Relaxed structures from a DFT study of an adlayer of atomic I on Ni-terminated δ-Ni2Si(100) (axes b < a < c)

They can include metastable forms and reference structures, such as a clean host or a free molecule. Learned potentials proposed many of the starting structures, and made any amorphous part.

A slab (I4Ni48Si24), relaxed in rev-vdW-DF2 with the first 32 atoms held:
76
Lattice="10.2355 0 0 -0.551 10.2207 0 0 0 22.5" pbc="T T F"
Ni 0.311 1.679 6
Ni 7.85 4.234 6
Ni 5.154 6.789 6
Ni 2.457 9.344 6
Ni 4.737 0.949 6.646
Ni 2.041 3.504 6.646
Ni 9.58 6.059 6.646
Ni 6.883 8.614 6.646
Si 9.008 0.055 6.872
Si 6.311 2.61 6.872
Si 3.615 5.165 6.872
Si 0.918 7.72 6.872
Si 2.542 1.332 7.232
Si -0.155 3.887 7.232
Si 7.384 6.443 7.232
Si 4.687 8.998 7.232
Ni 8.507 2.226 7.459
Ni 5.81 4.782 7.459
Ni 3.114 7.337 7.459
Ni 0.417 9.892 7.459
Ni 6.777 0.401 8.104
Ni 4.081 2.956 8.104
Ni 1.384 5.511 8.104
Ni 8.923 8.067 8.104
Ni 0.762 2.154 8.508
Ni 8.3 4.709 8.508
Ni 5.604 7.264 8.508
Ni 2.907 9.819 8.508
Ni 9.268 0.329 9.154
Ni 6.571 2.884 9.154
Ni 3.874 5.439 9.154
Ni 1.178 7.994 9.154
Si 4.994 1.22 9.295
Si 2.295 3.777 9.335
Si 9.839 6.328 9.335
Si 7.139 8.885 9.295
Si 8.744 2.477 9.762
Si 6.042 5.028 9.776
Si 3.353 7.59 9.764
Si 0.651 10.136 9.776
Ni 2.782 1.575 9.911
Ni 0.091 4.147 9.926
Ni 7.614 6.695 9.911
Ni 4.931 9.254 9.894
Ni 4.478 3.389 10.547
Ni 9.333 8.486 10.547
Ni 7.225 0.874 10.622
Ni 1.846 5.999 10.599
Ni 0.336 1.75 11.022
Ni 7.92 4.262 11.022
Ni 5.133 6.83 11.08
Ni 2.499 9.326 11.08
Ni 4.737 0.906 11.51
Ni 6.84 8.612 11.509
Ni 2.024 3.492 11.586
Ni 9.568 6.042 11.585
Si 8.965 0.019 12.014
Si 6.278 2.565 12.014
Si 3.562 5.088 12.133
Si 0.844 7.663 12.134
Si 2.501 1.33 12.215
Ni 5.797 4.758 12.193
Si 7.384 6.402 12.215
Si 4.64 8.948 12.189
Ni 0.394 9.877 12.193
Si -0.137 3.906 12.28
Ni 8.482 2.2 12.356
Ni 3.096 7.318 12.502
Ni 4.09 2.865 12.938
Ni 8.831 8.07 12.938
Ni 1.384 5.511 13.025
Ni 6.672 0.29 13.085
I 9.244 3.005 14.688
I 5.058 1.487 14.821
I 7.403 8.963 14.82
I 2.525 6.716 14.956

A slab (I4Ni48Si24), relaxed in rev-vdW-DF2 with the first 32 atoms held:
76
Lattice="10.2355 0 0 -0.551 10.2207 0 0 0 22.5" pbc="T T F"
Ni 0.311 1.679 6
Ni 7.85 4.234 6
Ni 5.154 6.789 6
Ni 2.457 9.344 6
Ni 4.737 0.949 6.646
Ni 2.041 3.504 6.646
Ni 9.58 6.059 6.646
Ni 6.883 8.614 6.646
Si 9.008 0.055 6.872
Si 6.311 2.61 6.872
Si 3.615 5.165 6.872
Si 0.918 7.72 6.872
Si 2.542 1.332 7.232
Si -0.155 3.887 7.232
Si 7.384 6.443 7.232
Si 4.687 8.998 7.232
Ni 8.507 2.226 7.459
Ni 5.81 4.782 7.459
Ni 3.114 7.337 7.459
Ni 0.417 9.892 7.459
Ni 6.777 0.401 8.104
Ni 4.081 2.956 8.104
Ni 1.384 5.511 8.104
Ni 8.923 8.067 8.104
Ni 0.762 2.154 8.508
Ni 8.3 4.709 8.508
Ni 5.604 7.264 8.508
Ni 2.907 9.819 8.508
Ni 9.268 0.329 9.154
Ni 6.571 2.884 9.154
Ni 3.874 5.439 9.154
Ni 1.178 7.994 9.154
Si 4.987 1.212 9.261
Si 9.832 6.325 9.252
Si 2.304 3.776 9.351
Si 7.141 8.892 9.351
Si 8.749 2.475 9.767
Si 6.045 5.037 9.767
Si 3.349 7.587 9.768
Si 0.654 10.141 9.768
Ni 2.774 1.585 9.905
Ni 0.1 4.148 9.899
Ni 7.631 6.711 9.899
Ni 4.928 9.243 9.905
Ni 7.203 0.826 10.547
Ni 4.481 3.404 10.547
Ni 1.882 5.942 10.625
Ni 9.326 8.587 10.625
Ni 0.357 1.672 11.042
Ni 5.145 6.834 11.042
Ni 7.914 4.301 11.055
Ni 2.459 9.346 11.084
Ni 4.702 0.911 11.452
Ni 9.602 6.083 11.457
Ni 2.014 3.487 11.621
Ni 6.868 8.586 11.621
Si 6.285 2.582 11.947
Si 0.909 7.71 11.942
Si 2.512 1.309 12.215
Ni 8.491 2.203 12.201
Si -0.169 3.868 12.193
Ni 5.787 4.764 12.201
Si 3.551 5.065 12.161
Si 7.366 6.428 12.193
Si 4.666 8.967 12.215
Si 8.36 10.207 12.161
Ni 3.097 7.308 12.442
Ni 0.39 9.874 12.442
Ni 6.642 0.436 12.938
Ni 4.123 2.824 12.938
Ni 1.2 5.554 13.101
Ni 8.975 7.885 13.101
I 9.408 5.877 14.724
I 5.224 1.462 14.813
I 2.994 6.528 14.854
I -0.384 9.73 14.854

A slab (I5Ni48Si24), relaxed in rev-vdW-DF2 with the first 32 atoms held:
77
Lattice="10.2355 0 0 -0.551 10.2207 0 0 0 22.5" pbc="T T F"
Ni 0.311 1.679 6
Ni 7.85 4.234 6
Ni 5.154 6.789 6
Ni 2.457 9.344 6
Ni 4.737 0.949 6.646
Ni 2.041 3.504 6.646
Ni 9.58 6.059 6.646
Ni 6.883 8.614 6.646
Si 9.008 0.055 6.872
Si 6.311 2.61 6.872
Si 3.615 5.165 6.872
Si 0.918 7.72 6.872
Si 2.542 1.332 7.232
Si -0.155 3.887 7.232
Si 7.384 6.443 7.232
Si 4.687 8.998 7.232
Ni 8.507 2.226 7.459
Ni 5.81 4.782 7.459
Ni 3.114 7.337 7.459
Ni 0.417 9.892 7.459
Ni 6.777 0.401 8.104
Ni 4.081 2.956 8.104
Ni 1.384 5.511 8.104
Ni 8.923 8.067 8.104
Ni 0.762 2.154 8.508
Ni 8.3 4.709 8.508
Ni 5.604 7.264 8.508
Ni 2.907 9.819 8.508
Ni 9.268 0.329 9.154
Ni 6.571 2.884 9.154
Ni 3.874 5.439 9.154
Ni 1.178 7.994 9.154
Si 4.997 1.221 9.331
Si 2.296 3.773 9.265
Si 9.837 6.333 9.331
Si 7.138 8.883 9.33
Si 8.748 2.48 9.781
Si 6.048 5.035 9.778
Si 3.354 7.588 9.778
Si 0.657 10.147 9.781
Ni 2.79 1.587 9.895
Ni 0.087 4.149 9.895
Ni 7.631 6.697 9.919
Ni 4.928 9.258 9.919
Ni 7.209 0.875 10.569
Ni 4.538 3.405 10.581
Ni 1.807 5.992 10.581
Ni 9.373 8.523 10.569
Ni 7.869 4.241 11.024
Ni 5.207 6.845 11.008
Ni 2.463 9.363 11.024
Ni 0.293 1.659 11.085
Ni 1.997 3.458 11.448
Ni 4.702 0.921 11.583
Ni 9.553 6.022 11.583
Ni 6.87 8.601 11.589
Si 3.575 5.123 11.969
Si 8.957 0.001 12.059
Si 6.213 2.546 12.104
Si 0.859 7.618 12.104
Si 2.515 1.276 12.202
Si 10.026 3.857 12.202
Ni 5.783 4.755 12.326
Si 7.391 6.461 12.273
Ni 3.088 7.308 12.326
Si 4.705 9.006 12.272
Ni 8.471 2.216 12.423
Ni 0.408 9.855 12.423
Ni 6.768 0.407 12.991
Ni 3.914 2.953 12.956
Ni 1.39 5.345 12.956
Ni 8.93 8.058 12.991
I 6.619 5.479 14.65
I 3.767 8.181 14.65
I 2.369 3.85 14.8
I 7.837 1.683 14.885
I -0.089 9.194 14.885

A slab (I5Ni48Si24), relaxed in rev-vdW-DF2 with the first 32 atoms held:
77
Lattice="10.2355 0 0 -0.551 10.2207 0 0 0 22.5" pbc="T T F"
Ni 0.311 1.679 6
Ni 7.85 4.234 6
Ni 5.154 6.789 6
Ni 2.457 9.344 6
Ni 4.737 0.949 6.646
Ni 2.041 3.504 6.646
Ni 9.58 6.059 6.646
Ni 6.883 8.614 6.646
Si 9.008 0.055 6.872
Si 6.311 2.61 6.872
Si 3.615 5.165 6.872
Si 0.918 7.72 6.872
Si 2.542 1.332 7.232
Si -0.155 3.887 7.232
Si 7.384 6.443 7.232
Si 4.687 8.998 7.232
Ni 8.507 2.226 7.459
Ni 5.81 4.782 7.459
Ni 3.114 7.337 7.459
Ni 0.417 9.892 7.459
Ni 6.777 0.401 8.104
Ni 4.081 2.956 8.104
Ni 1.384 5.511 8.104
Ni 8.923 8.067 8.104
Ni 0.762 2.154 8.508
Ni 8.3 4.709 8.508
Ni 5.604 7.264 8.508
Ni 2.907 9.819 8.508
Ni 9.268 0.329 9.154
Ni 6.571 2.884 9.154
Ni 3.874 5.439 9.154
Ni 1.178 7.994 9.154
Si 4.992 1.221 9.283
Si 2.293 3.777 9.323
Si 9.84 6.328 9.343
Si 7.144 8.886 9.305
Si 8.743 2.478 9.765
Si 6.054 5.033 9.767
Si 3.355 7.592 9.777
Si 0.652 10.146 9.765
Ni 2.78 1.582 9.894
Ni 0.088 4.145 9.927
Ni 7.632 6.71 9.91
Ni 4.941 9.258 9.88
Ni 4.49 3.387 10.54
Ni 7.205 0.883 10.621
Ni 1.84 5.971 10.569
Ni 9.38 8.526 10.61
Ni 0.33 1.702 11.021
Ni 7.931 4.27 11.021
Ni 5.172 6.835 11.053
Ni 2.424 9.331 11.072
Ni 4.696 0.896 11.49
Ni 6.87 8.631 11.534
Ni 2.007 3.482 11.569
Ni 9.563 6.063 11.611
Si 8.975 0.046 11.976
Si 6.254 2.554 12.018
Si 3.574 5.077 12.066
Si 0.853 7.663 12.095
Si 4.606 8.943 12.148
Si 2.478 1.336 12.194
Ni 5.806 4.756 12.185
Si 7.385 6.425 12.212
Si -0.146 3.907 12.287
Ni 8.466 2.204 12.352
Ni 3.092 7.297 12.413
Ni 0.387 9.888 12.427
Ni 4.066 2.868 12.924
Ni 1.386 5.509 12.99
Ni 6.599 0.291 13.072
Ni 8.818 8.111 13.105
I 9.172 3.012 14.684
I 6.818 8.595 14.696
I 5.006 1.513 14.816
I 2.857 6.42 14.854
I 0.249 9.38 14.868

A slab (I5Ni48Si24), relaxed in rev-vdW-DF2 with the first 32 atoms held:
77
Lattice="10.2355 0 0 -0.551 10.2207 0 0 0 22.5" pbc="T T F"
Ni 0.311 1.679 6
Ni 7.85 4.234 6
Ni 5.154 6.789 6
Ni 2.457 9.344 6
Ni 4.737 0.949 6.646
Ni 2.041 3.504 6.646
Ni 9.58 6.059 6.646
Ni 6.883 8.614 6.646
Si 9.008 0.055 6.872
Si 6.311 2.61 6.872
Si 3.615 5.165 6.872
Si 0.918 7.72 6.872
Si 2.542 1.332 7.232
Si -0.155 3.887 7.232
Si 7.384 6.443 7.232
Si 4.687 8.998 7.232
Ni 8.507 2.226 7.459
Ni 5.81 4.782 7.459
Ni 3.114 7.337 7.459
Ni 0.417 9.892 7.459
Ni 6.777 0.401 8.104
Ni 4.081 2.956 8.104
Ni 1.384 5.511 8.104
Ni 8.923 8.067 8.104
Ni 0.762 2.154 8.508
Ni 8.3 4.709 8.508
Ni 5.604 7.264 8.508
Ni 2.907 9.819 8.508
Ni 9.268 0.329 9.154
Ni 6.571 2.884 9.154
Ni 3.874 5.439 9.154
Ni 1.178 7.994 9.154
Si 4.987 1.222 9.313
Si 9.84 6.328 9.326
Si 7.138 8.888 9.295
Si 2.297 3.769 9.352
Si 8.746 2.47 9.768
Si 6.047 5.035 9.771
Si 3.35 7.588 9.779
Si 0.647 10.138 9.78
Ni 2.774 1.569 9.94
Ni 0.091 4.143 9.922
Ni 7.627 6.709 9.902
Ni 4.928 9.258 9.892
Ni 4.481 3.387 10.533
Ni 7.205 0.876 10.615
Ni 1.845 5.968 10.584
Ni 9.365 8.517 10.584
Ni 0.353 1.724 11.008
Ni 7.913 4.261 11.01
Ni 2.463 9.341 11.05
Ni 5.15 6.831 11.065
Ni 4.704 0.893 11.538
Ni 6.836 8.62 11.509
Ni 2.021 3.475 11.617
Ni 9.561 6.033 11.573
Si 8.955 0.018 12.005
Si 6.274 2.556 12.007
Si 3.564 5.087 12.122
Si 0.839 7.649 12.09
Ni 5.793 4.75 12.189
Si 7.367 6.393 12.194
Si 4.626 8.953 12.185
Si 2.498 1.343 12.305
Ni 8.484 2.202 12.333
Si -0.133 3.899 12.276
Ni 0.368 9.853 12.332
Ni 3.088 7.314 12.439
Ni 4.122 2.893 12.928
Ni 1.371 5.524 13.017
Ni 8.794 8.022 12.962
Ni 6.675 0.301 13.079
I 1.535 0.217 14.708
I 9.085 3.16 14.654
I 5.231 1.664 14.839
I 7.259 8.854 14.791
I 2.635 6.646 14.909

A slab (I5Ni48Si24), relaxed in rev-vdW-DF2 with the first 32 atoms held:
77
Lattice="10.2355 0 0 -0.551 10.2207 0 0 0 22.5" pbc="T T F"
Ni 0.311 1.679 6
Ni 7.85 4.234 6
Ni 5.154 6.789 6
Ni 2.457 9.344 6
Ni 4.737 0.949 6.646
Ni 2.041 3.504 6.646
Ni 9.58 6.059 6.646
Ni 6.883 8.614 6.646
Si 9.008 0.055 6.872
Si 6.311 2.61 6.872
Si 3.615 5.165 6.872
Si 0.918 7.72 6.872
Si 2.542 1.332 7.232
Si -0.155 3.887 7.232
Si 7.384 6.443 7.232
Si 4.687 8.998 7.232
Ni 8.507 2.226 7.459
Ni 5.81 4.782 7.459
Ni 3.114 7.337 7.459
Ni 0.417 9.892 7.459
Ni 6.777 0.401 8.104
Ni 4.081 2.956 8.104
Ni 1.384 5.511 8.104
Ni 8.923 8.067 8.104
Ni 0.762 2.154 8.508
Ni 8.3 4.709 8.508
Ni 5.604 7.264 8.508
Ni 2.907 9.819 8.508
Ni 9.268 0.329 9.154
Ni 6.571 2.884 9.154
Ni 3.874 5.439 9.154
Ni 1.178 7.994 9.154
Si 4.981 1.218 9.298
Si 2.301 3.768 9.341
Si 9.839 6.328 9.293
Si 7.141 8.892 9.321
Si 8.747 2.47 9.763
Si 6.052 5.039 9.767
Si 3.345 7.589 9.768
Si 0.646 10.135 9.767
Ni 2.77 1.573 9.94
Ni 0.094 4.146 9.911
Ni 7.636 6.714 9.885
Ni 4.928 9.25 9.888
Ni 4.497 3.389 10.526
Ni 7.185 0.833 10.585
Ni 1.859 5.957 10.61
Ni 9.341 8.553 10.629
Ni 0.378 1.698 11.025
Ni 7.92 4.292 11.049
Ni 5.148 6.841 11.049
Ni 2.465 9.362 11.046
Ni 4.696 0.916 11.523
Ni 9.596 6.07 11.514
Ni 2.031 3.49 11.605
Ni 6.851 8.617 11.565
Si 8.958 0.026 12.029
Si 6.286 2.569 11.968
Si 0.889 7.696 11.986
Si 3.56 5.097 12.101
Si 7.329 6.393 12.141
Ni 8.504 2.217 12.202
Si -0.134 3.862 12.217
Ni 5.781 4.748 12.194
Si 4.619 8.99 12.174
Si 2.502 1.345 12.31
Ni 3.086 7.329 12.421
Ni 0.366 9.852 12.376
Ni 4.114 2.914 12.919
Ni 6.654 0.393 13.047
Ni 1.298 5.508 13.09
Ni 8.811 7.891 13.073
I 1.516 0.316 14.745
I 9.629 6.045 14.739
I 7.18 9.008 14.748
I 5.34 1.836 14.841
I 3.211 6.471 14.808

A slab (I6Ni48Si24), relaxed in rev-vdW-DF2 with the first 32 atoms held:
78
Lattice="10.2355 0 0 -0.551 10.2207 0 0 0 22.5" pbc="T T F"
Ni 0.311 1.679 6
Ni 7.85 4.234 6
Ni 5.154 6.789 6
Ni 2.457 9.344 6
Ni 4.737 0.949 6.646
Ni 2.041 3.504 6.646
Ni 9.58 6.059 6.646
Ni 6.883 8.614 6.646
Si 9.008 0.055 6.872
Si 6.311 2.61 6.872
Si 3.615 5.165 6.872
Si 0.918 7.72 6.872
Si 2.542 1.332 7.232
Si -0.155 3.887 7.232
Si 7.384 6.443 7.232
Si 4.687 8.998 7.232
Ni 8.507 2.226 7.459
Ni 5.81 4.782 7.459
Ni 3.114 7.337 7.459
Ni 0.417 9.892 7.459
Ni 6.777 0.401 8.104
Ni 4.081 2.956 8.104
Ni 1.384 5.511 8.104
Ni 8.923 8.067 8.104
Ni 0.762 2.154 8.508
Ni 8.3 4.709 8.508
Ni 5.604 7.264 8.508
Ni 2.907 9.819 8.508
Ni 9.268 0.329 9.154
Ni 6.571 2.884 9.154
Ni 3.874 5.439 9.154
Ni 1.178 7.994 9.154
Si 4.985 1.224 9.326
Si 2.291 3.768 9.335
Si 9.841 6.322 9.326
Si 7.14 8.885 9.301
Si 8.739 2.467 9.77
Si 6.051 5.03 9.763
Si 3.349 7.591 9.763
Si 0.644 10.137 9.77
Ni 2.773 1.581 9.927
Ni 0.081 4.131 9.927
Ni 7.636 6.703 9.893
Ni 4.934 9.263 9.893
Ni 7.19 0.871 10.609
Ni 4.48 3.399 10.569
Ni 1.805 5.934 10.569
Ni 9.37 8.504 10.609
Ni 0.363 1.734 11.007
Ni 7.927 4.27 11.025
Ni 5.22 6.859 11.044
Ni 2.489 9.423 11.025
Ni 6.895 8.627 11.536
Ni 4.707 0.963 11.577
Ni 2.028 3.49 11.602
Ni 9.595 6.03 11.577
Si 8.983 0.029 11.97
Si 6.28 2.587 12.002
Si 3.598 5.147 11.977
Si 0.897 7.688 12.002
Ni 5.805 4.771 12.196
Si 7.37 6.399 12.165
Ni 3.103 7.331 12.196
Si 4.645 8.982 12.165
Si 2.507 1.339 12.274
Ni 8.476 2.184 12.317
Si -0.146 3.853 12.274
Ni 0.377 9.858 12.316
Ni 6.684 0.295 13.049
Ni 4.083 2.965 13.034
Ni 1.392 5.514 13.034
Ni 8.822 7.968 13.049
I 1.629 0.24 14.677
I 9.038 2.918 14.677
I 5.294 1.543 14.809
I 2.913 4.425 14.836
I -0.092 6.648 14.809
I 7.143 8.889 14.76

A slab (I6Ni48Si24), relaxed in rev-vdW-DF2 with the first 32 atoms held:
78
Lattice="10.2355 0 0 -0.551 10.2207 0 0 0 22.5" pbc="T T F"
Ni 0.311 1.679 6
Ni 7.85 4.234 6
Ni 5.154 6.789 6
Ni 2.457 9.344 6
Ni 4.737 0.949 6.646
Ni 2.041 3.504 6.646
Ni 9.58 6.059 6.646
Ni 6.883 8.614 6.646
Si 9.008 0.055 6.872
Si 6.311 2.61 6.872
Si 3.615 5.165 6.872
Si 0.918 7.72 6.872
Si 2.542 1.332 7.232
Si -0.155 3.887 7.232
Si 7.384 6.443 7.232
Si 4.687 8.998 7.232
Ni 8.507 2.226 7.459
Ni 5.81 4.782 7.459
Ni 3.114 7.337 7.459
Ni 0.417 9.892 7.459
Ni 6.777 0.401 8.104
Ni 4.081 2.956 8.104
Ni 1.384 5.511 8.104
Ni 8.923 8.067 8.104
Ni 0.762 2.154 8.508
Ni 8.3 4.709 8.508
Ni 5.604 7.264 8.508
Ni 2.907 9.819 8.508
Ni 9.268 0.329 9.154
Ni 6.571 2.884 9.154
Ni 3.874 5.439 9.154
Ni 1.178 7.994 9.154
Si 4.99 1.222 9.315
Si 2.297 3.771 9.342
Si 9.832 6.329 9.342
Si 7.143 8.882 9.314
Si 8.74 2.473 9.777
Si 6.049 5.033 9.777
Si 3.351 7.587 9.788
Si 0.655 10.144 9.777
Ni 2.787 1.584 9.929
Ni 0.087 4.143 9.92
Ni 7.622 6.701 9.929
Ni 4.933 9.257 9.892
Ni 7.21 0.858 10.61
Ni 4.508 3.421 10.568
Ni 1.819 5.971 10.568
Ni 9.364 8.519 10.568
Ni 0.354 1.723 11.002
Ni 7.892 4.279 11.002
Ni 5.164 6.812 11.036
Ni 2.479 9.356 11.036
Ni 4.72 0.896 11.54
Ni 6.832 8.595 11.54
Ni 2.015 3.473 11.604
Ni 9.55 6.032 11.604
Si 8.959 0.017 11.999
Si 6.276 2.559 12
Si 3.549 5.089 12.069
Si 0.846 7.65 12.069
Si 4.64 8.947 12.188
Si 2.501 1.333 12.282
Ni 8.485 2.204 12.312
Si -0.14 3.903 12.274
Ni 5.771 4.741 12.309
Si 7.388 6.402 12.282
Ni 0.379 9.85 12.308
Ni 3.09 7.312 12.402
Ni 4.088 2.869 12.954
Ni 1.387 5.514 13.006
Ni 8.835 8.069 12.954
Ni 6.695 0.314 13.068
I 9.243 3.001 14.633
I 1.596 0.184 14.677
I 6.291 5.434 14.677
I 5.186 1.55 14.824
I 7.459 9.094 14.824
I 2.533 6.723 14.886

A slab (I6Ni48Si24), relaxed in rev-vdW-DF2 with the first 32 atoms held:
78
Lattice="10.2355 0 0 -0.551 10.2207 0 0 0 22.5" pbc="T T F"
Ni 0.311 1.679 6
Ni 7.85 4.234 6
Ni 5.154 6.789 6
Ni 2.457 9.344 6
Ni 4.737 0.949 6.646
Ni 2.041 3.504 6.646
Ni 9.58 6.059 6.646
Ni 6.883 8.614 6.646
Si 9.008 0.055 6.872
Si 6.311 2.61 6.872
Si 3.615 5.165 6.872
Si 0.918 7.72 6.872
Si 2.542 1.332 7.232
Si -0.155 3.887 7.232
Si 7.384 6.443 7.232
Si 4.687 8.998 7.232
Ni 8.507 2.226 7.459
Ni 5.81 4.782 7.459
Ni 3.114 7.337 7.459
Ni 0.417 9.892 7.459
Ni 6.777 0.401 8.104
Ni 4.081 2.956 8.104
Ni 1.384 5.511 8.104
Ni 8.923 8.067 8.104
Ni 0.762 2.154 8.508
Ni 8.3 4.709 8.508
Ni 5.604 7.264 8.508
Ni 2.907 9.819 8.508
Ni 9.268 0.329 9.154
Ni 6.571 2.884 9.154
Ni 3.874 5.439 9.154
Ni 1.178 7.994 9.154
Si 4.982 1.222 9.291
Si 9.845 6.323 9.338
Si 7.141 8.89 9.319
Si 2.291 3.77 9.353
Si 8.746 2.474 9.766
Si 6.057 5.037 9.766
Si 3.351 7.591 9.767
Si 0.645 10.137 9.773
Ni 2.768 1.577 9.936
Ni 0.09 4.143 9.941
Ni 7.64 6.711 9.893
Ni 4.937 9.26 9.882
Ni 4.486 3.393 10.527
Ni 7.206 0.866 10.61
Ni 1.852 5.961 10.598
Ni 9.355 8.513 10.614
Ni 0.357 1.725 11
Ni 7.933 4.271 11.03
Ni 5.173 6.849 11.03
Ni 2.478 9.36 11.03
Ni 4.687 0.926 11.509
Ni 2.018 3.494 11.63
Ni 9.585 6.039 11.588
Ni 6.851 8.636 11.563
Si 8.98 0.027 11.971
Si 6.271 2.569 11.986
Si 0.898 7.687 11.987
Si 3.573 5.099 12.052
Ni 5.791 4.754 12.179
Si 7.337 6.403 12.156
Si 4.614 8.997 12.162
Si 2.495 1.358 12.303
Ni 8.482 2.187 12.317
Si -0.117 3.853 12.3
Ni 0.38 9.856 12.324
Ni 3.107 7.325 12.39
Ni 4.108 2.919 12.923
Ni 6.586 0.381 13.068
Ni 1.345 5.544 13.097
Ni 8.787 7.97 13.056
I 1.635 0.104 14.698
I 9.069 2.78 14.691
I 3.4 6.366 14.744
I 7.074 8.952 14.729
I 9.881 6.45 14.801
I 5.192 1.754 14.86

A slab (I6Ni48Si24), relaxed in rev-vdW-DF2 with the first 32 atoms held:
78
Lattice="10.2355 0 0 -0.551 10.2207 0 0 0 22.5" pbc="T T F"
Ni 0.311 1.679 6
Ni 7.85 4.234 6
Ni 5.154 6.789 6
Ni 2.457 9.344 6
Ni 4.737 0.949 6.646
Ni 2.041 3.504 6.646
Ni 9.58 6.059 6.646
Ni 6.883 8.614 6.646
Si 9.008 0.055 6.872
Si 6.311 2.61 6.872
Si 3.615 5.165 6.872
Si 0.918 7.72 6.872
Si 2.542 1.332 7.232
Si -0.155 3.887 7.232
Si 7.384 6.443 7.232
Si 4.687 8.998 7.232
Ni 8.507 2.226 7.459
Ni 5.81 4.782 7.459
Ni 3.114 7.337 7.459
Ni 0.417 9.892 7.459
Ni 6.777 0.401 8.104
Ni 4.081 2.956 8.104
Ni 1.384 5.511 8.104
Ni 8.923 8.067 8.104
Ni 0.762 2.154 8.508
Ni 8.3 4.709 8.508
Ni 5.604 7.264 8.508
Ni 2.907 9.819 8.508
Ni 9.268 0.329 9.154
Ni 6.571 2.884 9.154
Ni 3.874 5.439 9.154
Ni 1.178 7.994 9.154
Si 4.994 1.219 9.332
Si 2.296 3.77 9.309
Si 9.832 6.325 9.312
Si 7.135 8.883 9.309
Si 8.743 2.471 9.791
Si 6.042 5.031 9.791
Si 3.353 7.599 9.77
Si 0.666 10.146 9.77
Ni 2.786 1.592 9.918
Ni 0.085 4.14 9.906
Ni 7.624 6.696 9.906
Ni 4.934 9.256 9.918
Ni 1.822 5.971 10.548
Ni 9.358 8.529 10.548
Ni 7.191 0.864 10.581
Ni 4.521 3.394 10.581
Ni 0.35 1.678 11.039
Ni 7.898 4.285 10.995
Ni 5.151 6.828 11.038
Ni 2.45 9.337 11.078
Ni 1.997 3.486 11.544
Ni 6.867 8.57 11.544
Ni 4.686 0.895 11.558
Ni 9.558 6.037 11.565
Si 3.56 5.11 12.024
Si 0.861 7.66 12.03
Si 8.405 10.218 12.025
Si 6.225 2.518 12.127
Si 2.492 1.311 12.263
Ni 8.47 2.204 12.295
Si -0.166 3.903 12.266
Ni 5.789 4.743 12.294
Si 7.4 6.432 12.267
Si 4.668 8.947 12.263
Ni 3.089 7.314 12.415
Ni 0.395 9.866 12.415
Ni 6.762 0.343 12.929
Ni 4.024 2.938 12.929
Ni 1.381 5.504 12.954
Ni 8.916 8.063 12.954
I 9.252 2.886 14.628
I 6.428 5.562 14.628
I 2.568 6.609 14.86
I -0.282 9.309 14.86
I 3.074 2.11 15.035
I 5.436 9.573 15.036

A slab (I8Ni48Si24), relaxed in rev-vdW-DF2 with the first 32 atoms held:
80
Lattice="10.2355 0 0 -0.551 10.2207 0 0 0 22.5" pbc="T T F"
Ni 0.311 1.679 6
Ni 7.85 4.234 6
Ni 5.154 6.789 6
Ni 2.457 9.344 6
Ni 4.737 0.949 6.646
Ni 2.041 3.504 6.646
Ni 9.58 6.059 6.646
Ni 6.883 8.614 6.646
Si 9.008 0.055 6.872
Si 6.311 2.61 6.872
Si 3.615 5.165 6.872
Si 0.918 7.72 6.872
Si 2.542 1.332 7.232
Si -0.155 3.887 7.232
Si 7.384 6.443 7.232
Si 4.687 8.998 7.232
Ni 8.507 2.226 7.459
Ni 5.81 4.782 7.459
Ni 3.114 7.337 7.459
Ni 0.417 9.892 7.459
Ni 6.777 0.401 8.104
Ni 4.081 2.956 8.104
Ni 1.384 5.511 8.104
Ni 8.923 8.067 8.104
Ni 0.762 2.154 8.508
Ni 8.3 4.709 8.508
Ni 5.604 7.264 8.508
Ni 2.907 9.819 8.508
Ni 9.268 0.329 9.154
Ni 6.571 2.884 9.154
Ni 3.874 5.439 9.154
Ni 1.178 7.994 9.154
Si 4.992 1.217 9.339
Si 2.295 3.772 9.339
Si 9.834 6.327 9.339
Si 7.137 8.883 9.339
Si 8.742 2.474 9.773
Si 6.045 5.029 9.773
Si 3.348 7.585 9.773
Si 0.652 10.14 9.773
Ni 2.786 1.59 9.918
Ni 0.09 4.145 9.917
Ni 7.628 6.7 9.917
Ni 4.932 9.255 9.918
Ni 7.202 0.85 10.596
Ni 4.505 3.404 10.596
Ni 1.809 5.96 10.595
Ni 9.347 8.515 10.596
Ni 0.37 1.741 10.996
Ni 7.909 4.296 10.996
Ni 5.213 6.851 10.996
Ni 2.515 9.406 10.996
Ni 4.723 0.934 11.6
Ni 2.027 3.49 11.601
Ni 9.566 6.045 11.601
Ni 6.869 8.6 11.601
Si 8.981 0.028 11.98
Si 6.285 2.582 11.981
Si 3.589 5.138 11.98
Si 0.892 7.693 11.981
Si 2.523 1.314 12.246
Si -0.173 3.869 12.245
Si 7.367 6.424 12.245
Si 4.67 8.979 12.246
Ni 8.479 2.198 12.279
Ni 5.782 4.752 12.279
Ni 3.085 7.307 12.279
Ni 0.389 9.863 12.279
Ni 6.739 0.362 13.046
Ni 4.044 2.916 13.046
Ni 1.346 5.472 13.046
Ni 8.886 8.027 13.046
I 1.554 0.286 14.635
I 9.092 2.841 14.635
I 6.395 5.397 14.635
I 3.699 7.952 14.635
I 5.303 1.545 14.827
I 2.606 4.1 14.825
I -0.091 6.654 14.826
I 7.448 9.21 14.825
